Relaxed structures: P63mc MgTe(10-10) on P41212 TeO2(100)

1 cell of MgTe(10-10) on 1 of TeO2(100), with [1-210] along [010]; the film is strained by +4.9% and +2.2% in the plane and −3.4% along its normal. The learned potential PET-MAD placed the film on the substrate, for up to three pairs of terminations. DFT then relaxed up to 6 Å on each side of the interface, with the rest of the substrate held and the rest of the film rigid, and the same atoms of each slab alone.

The interface (10 Mg, 32 O and 26 Te atoms), relaxed in r2SCAN+rVV10:
68
Lattice="4.7759 0 0 0 7.6001 0 0 0 50.4" pbc="T T F"
Te 4.676 7.51 6.822
O 3.181 6.397 6.997
O 4.06 1.507 7.559
O 1.652 4.142 7.792
O 0.884 6.99 8.38
Te 2.242 5.553 8.778
Te 2.477 2.028 9.031
O 3.623 3.411 9.614
O 3.119 0.584 10.12
O 0.723 5.252 10.213
O 1.242 2.409 10.676
Te 0.116 3.823 11.28
Te 4.643 0.014 11.442
O 3.517 6.19 11.991
O 1.731 4.289 12.541
O 4.119 1.411 12.618
O 1.155 7.111 13.117
Te 2.279 5.7 13.665
Te 2.497 1.9 13.883
O 3.62 3.311 14.43
O 0.656 5.211 14.929
O 3.044 0.489 15.006
O 1.233 2.389 15.505
Te 0.109 3.8 16.052
Te 4.667 0 16.271
O 3.543 6.189 16.818
O 1.731 4.289 17.317
O 4.119 1.411 17.394
O 1.155 7.111 17.893
Te 2.279 5.7 18.44
Te 2.497 1.9 18.659
O 3.62 3.311 19.206
O 0.656 5.211 19.705
O 3.044 0.489 19.782
O 1.224 2.362 20.296
Te 0.138 3.809 20.856
Te 4.678 7.58 21.022
O 3.652 6.13 21.623
O 1.813 4.315 22.004
O 4.084 1.321 22.237
O 1.306 7.191 22.557
Te 2.261 5.702 23.215
Te 2.517 1.805 23.43
O 3.68 3.239 23.973
O 0.522 5.195 24.189
O 2.917 0.55 24.726
O 1.322 2.54 25.249
Te 0.04 3.911 25.501
Mg 1.925 0.956 26.422
Te 1.917 5.699 27.217
Te 4.22 1.627 28.081
Mg 4.331 6.463 28.508
Mg 4.224 2.493 30.761
Te 4.231 5.323 31.006
Te 1.84 1.575 32.026
Mg 1.84 6.344 32.075
Mg 1.84 2.542 34.645
Te 1.839 5.373 34.696
Te 4.228 1.575 35.836
Mg 4.228 6.344 35.885
Mg 4.228 2.542 38.455
Te 4.227 5.373 38.506
Te 1.84 1.595 39.637
Mg 1.839 6.37 39.64
Mg 1.841 2.514 42.329
Te 1.84 5.438 42.307
Mg 4.226 6.807 42.833
Te 4.228 1.77 43.596

The strained slab of P63mc MgTe(10-10) alone (10 Mg and 10 Te atoms), relaxed in r2SCAN+rVV10:
20
Lattice="4.7759 0 0 0 7.6001 0 0 0 30.24" pbc="T T F"
Te 1.838 5.525 6.789
Mg 1.836 2.961 7.552
Te 4.226 1.593 8.081
Mg 4.226 6.269 8.056
Mg 4.225 2.526 10.745
Te 4.226 5.351 10.75
Te 1.837 1.527 11.88
Mg 1.837 6.296 11.93
Mg 1.837 2.494 14.5
Te 1.836 5.325 14.551
Te 4.225 1.527 15.691
Mg 4.225 6.296 15.74
Mg 4.225 2.494 18.31
Te 4.224 5.325 18.361
Te 1.838 1.547 19.492
Mg 1.836 6.322 19.495
Mg 1.838 2.466 22.184
Te 1.837 5.39 22.162
Mg 4.223 6.759 22.688
Te 4.226 1.722 23.451
